Relaxed structures: Cmcm Sr2Ta2O7(010) on P42/mnm CoF2(100)

2 cells of Sr2Ta2O7(010) on 3 of CoF2(100), with [001] along [01-1]; the film is strained by +0.5% and −2.4% in the plane and +0.8% along its normal. The learned potential PET-MAD placed the film on the substrate, for up to three pairs of terminations. DFT then relaxed up to 6 Å on each side of the interface, with the rest of the substrate held and the rest of the film rigid, and the same atoms of each slab alone.

The interface (24 Co, 48 F, 56 O, 16 Sr and 16 Ta atoms), relaxed in r2SCAN+rVV10:
160
Lattice="3.1789 4.6316 0 -6.3578 4.6316 0 0 0 60.48" pbc="T T F"
F -0.003 1.695 7.863
F -3.181 6.327 7.863
F -0.003 6.327 7.863
Co -1.591 2.273 8.819
Co -4.77 6.904 8.819
Co -1.591 6.904 8.819
F -3.179 3.332 9.695
F 0 3.332 9.695
F -3.179 7.963 9.695
F -4.769 5.594 10.315
F -1.59 5.594 10.315
F 1.589 5.594 10.315
Co -0.001 0.003 11.196
Co -3.179 4.634 11.196
Co -0.001 4.634 11.196
F -4.77 3.704 12.095
F -1.591 3.704 12.095
F 1.588 3.704 12.095
F 0 1.393 12.631
F -3.179 6.025 12.631
F 0 6.025 12.631
Co -1.589 2.316 13.537
Co 1.589 2.316 13.537
Co -1.589 6.947 13.537
F -3.179 3.226 14.447
F 0 3.226 14.447
F -3.179 7.858 14.447
F -4.768 5.542 14.942
F -1.589 5.542 14.942
F 1.589 5.542 14.942
Co 0 0 15.852
Co -3.179 4.632 15.852
Co 0 4.632 15.852
F -4.768 3.721 16.763
F -1.589 3.721 16.763
F 1.589 3.721 16.763
F 0 1.405 17.258
F -3.179 6.037 17.258
F 0 6.037 17.258
Co -1.589 2.316 18.168
Co 1.589 2.316 18.168
Co -1.589 6.947 18.168
F -3.179 3.226 19.078
F 0 3.226 19.078
F -3.179 7.858 19.078
F -4.768 5.542 19.574
F -1.589 5.542 19.574
F 1.589 5.542 19.574
Co 0 0 20.484
Co -3.179 4.632 20.484
Co 0 4.632 20.484
F -1.626 3.676 21.325
F 1.594 3.676 21.348
F -4.764 3.709 21.407
F -0.025 1.353 21.934
F -3.166 5.999 21.994
F -0.095 5.982 22.007
Co -1.658 2.331 22.763
Co 1.577 2.3 22.838
Co -1.673 7.05 22.932
F -0.056 3.354 23.417
F -3.281 8.018 23.752
F -3.231 3.192 23.884
F 1.524 5.757 24.334
F -4.891 5.827 24.504
F -1.663 5.826 24.568
Co -0.117 4.671 24.832
Co -0.103 0.235 25.355
F -1.33 3.313 25.733
F 1.31 3.801 25.819
Co -3.253 2.826 25.907
F -1.927 8.161 25.995
Sr -3.507 6.205 26.576
O 0.25 1.063 27.215
O -0.869 6.122 27.352
O -2.861 3.914 27.644
Sr -0.342 3.55 27.955
O 2.057 3.345 28.109
Ta -3.515 2.593 28.805
Ta 2.891 4.794 28.798
O -1.845 1.494 28.997
O -5.052 3.74 29.238
O 0.483 1.559 30.331
O -1.027 6.059 30.412
O -2.644 3.667 30.461
O 2.128 3.986 30.631
Sr -1.879 1.47 31.721
Ta 1.288 2.636 31.663
Ta -1.895 4.916 31.675
Sr -5.075 3.781 31.761
O -0.308 3.769 31.935
O -3.483 6.082 31.854
O 0.497 1.459 33.181
O -2.682 3.775 33.181
O 2.083 3.777 33.181
O -1.096 6.093 33.181
O -1.89 1.46 34.461
O -5.069 3.776 34.461
Sr -0.301 3.778 34.646
Sr -3.48 6.093 34.646
Ta -0.3 0.303 34.684
Ta -3.479 2.619 34.684
O 0.516 1.51 35.902
O 2.065 3.729 35.903
O -2.663 3.825 35.902
O -1.114 6.044 35.903
O -0.299 3.779 37.269
O -3.478 6.094 37.269
Ta 1.289 2.621 37.557
Ta -1.89 4.937 37.557
O 0.536 1.501 38.84
O 2.041 3.74 38.841
O -2.643 3.817 38.84
O -1.138 6.056 38.841
Sr -1.89 1.463 39.041
Sr -5.069 3.779 39.041
Sr 1.289 2.619 41.02
Sr -1.89 4.935 41.02
O -1.137 2.58 41.225
O -4.316 4.896 41.225
O 0.537 4.974 41.224
O -2.642 7.29 41.224
Ta -1.891 1.461 42.508
Ta -5.069 3.776 42.508
O -0.299 0.305 42.797
O -3.478 2.621 42.797
O -1.116 2.571 44.164
O -4.295 4.887 44.164
O 0.518 4.983 44.164
O -2.661 7.298 44.164
Sr -0.301 0.303 45.42
Sr -3.48 2.619 45.42
Ta -0.3 3.777 45.382
Ta -3.479 6.093 45.382
O 1.29 2.619 45.606
O -1.889 4.935 45.606
O -1.092 2.617 46.886
O -4.271 4.933 46.886
O 0.493 4.935 46.886
O -2.686 7.251 46.886
O -0.301 0.302 48.166
O -3.48 2.618 48.166
Ta -1.888 1.463 48.381
Sr 1.292 2.622 48.371
Ta -5.067 3.779 48.381
Sr -1.887 4.938 48.371
O -1.077 2.65 49.615
O 0.481 4.912 49.621
O -4.256 4.965 49.615
O -2.698 7.227 49.621
O 1.29 2.623 50.986
O -1.889 4.939 50.986
Ta -0.3 3.78 51.35
Ta -3.478 6.095 51.35
Sr -0.303 0.305 51.973
Sr -3.482 2.621 51.973
O -1.11 2.595 52.471
O -4.289 4.91 52.471
O 0.506 4.957 52.482
O -2.673 7.273 52.482

The strained slab of Cmcm Sr2Ta2O7(010) alone (56 O, 16 Sr and 16 Ta atoms), relaxed in r2SCAN+rVV10:
88
Lattice="3.1789 4.6316 0 -6.3578 4.6316 0 0 0 38.4" pbc="T T F"
O 0.208 1.442 6.718
O -2.716 3.575 6.712
Sr -3.737 5.83 6.766
O 2.019 3.576 6.936
O -1.366 6.037 6.934
Sr -0.41 3.726 7.493
Ta 2.769 4.883 7.963
Ta -0.425 7.208 7.963
O -4.987 4.01 8.283
O 1.072 5.904 8.32
O 0.32 1.65 9.589
O -2.57 3.752 9.592
O 2.178 3.863 9.759
O -1.16 6.29 9.762
Sr -1.945 1.494 10.924
Ta 1.238 2.663 10.897
Sr -5.102 3.827 10.936
Ta -1.938 4.976 10.895
O -0.297 3.897 11.115
O -3.593 6.047 11.076
O 0.45 1.509 12.4
O -2.729 3.825 12.4
O 2.035 3.826 12.4
O -1.144 6.142 12.4
O -1.938 1.51 13.679
O -5.117 3.825 13.679
Ta -0.348 0.353 13.902
Ta -3.527 2.669 13.902
Sr -0.349 3.827 13.864
Sr -3.527 6.143 13.864
O 0.469 1.559 15.12
O 2.018 3.778 15.121
O -2.71 3.875 15.12
O -1.161 6.094 15.121
O -0.346 3.828 16.487
O -3.525 6.144 16.487
Ta 1.242 2.671 16.776
Ta -1.937 4.987 16.776
O 0.489 1.551 18.058
O 1.994 3.79 18.06
O -2.69 3.867 18.058
O -1.185 6.106 18.06
Sr -1.937 1.513 18.26
Sr -5.116 3.828 18.26
Sr 1.241 2.668 20.238
Sr -1.938 4.984 20.238
O -1.184 2.63 20.444
O -4.363 4.946 20.444
O 0.49 5.024 20.442
O -2.689 7.339 20.442
Ta -1.938 1.51 21.726
Ta -5.117 3.826 21.726
O -0.346 0.354 22.016
O -3.525 2.67 22.016
O -1.163 2.621 23.383
O -4.342 4.936 23.383
O 0.47 5.032 23.383
O -2.709 7.348 23.383
Sr -0.348 0.353 24.638
Sr -3.527 2.669 24.638
Ta -0.348 3.827 24.6
Ta -3.527 6.143 24.6
O 1.243 2.669 24.824
O -1.936 4.985 24.824
O -1.14 2.667 26.104
O -4.319 4.983 26.104
O 0.446 4.984 26.105
O -2.733 7.3 26.105
O -0.348 0.351 27.384
O -3.527 2.667 27.384
Ta -1.935 1.512 27.599
Sr 1.244 2.672 27.59
Ta -5.114 3.828 27.599
Sr -1.935 4.988 27.59
O -1.125 2.699 28.833
O -4.304 5.015 28.833
O 0.434 4.961 28.839
O -2.745 7.277 28.839
O 1.242 2.672 30.204
O -1.936 4.988 30.204
Ta -0.347 3.829 30.569
Ta -3.526 6.145 30.569
Sr -0.351 0.355 31.191
Sr -3.53 2.671 31.191
O -1.158 2.644 31.69
O -4.337 4.96 31.69
O 0.459 5.007 31.7
O -2.72 7.323 31.7
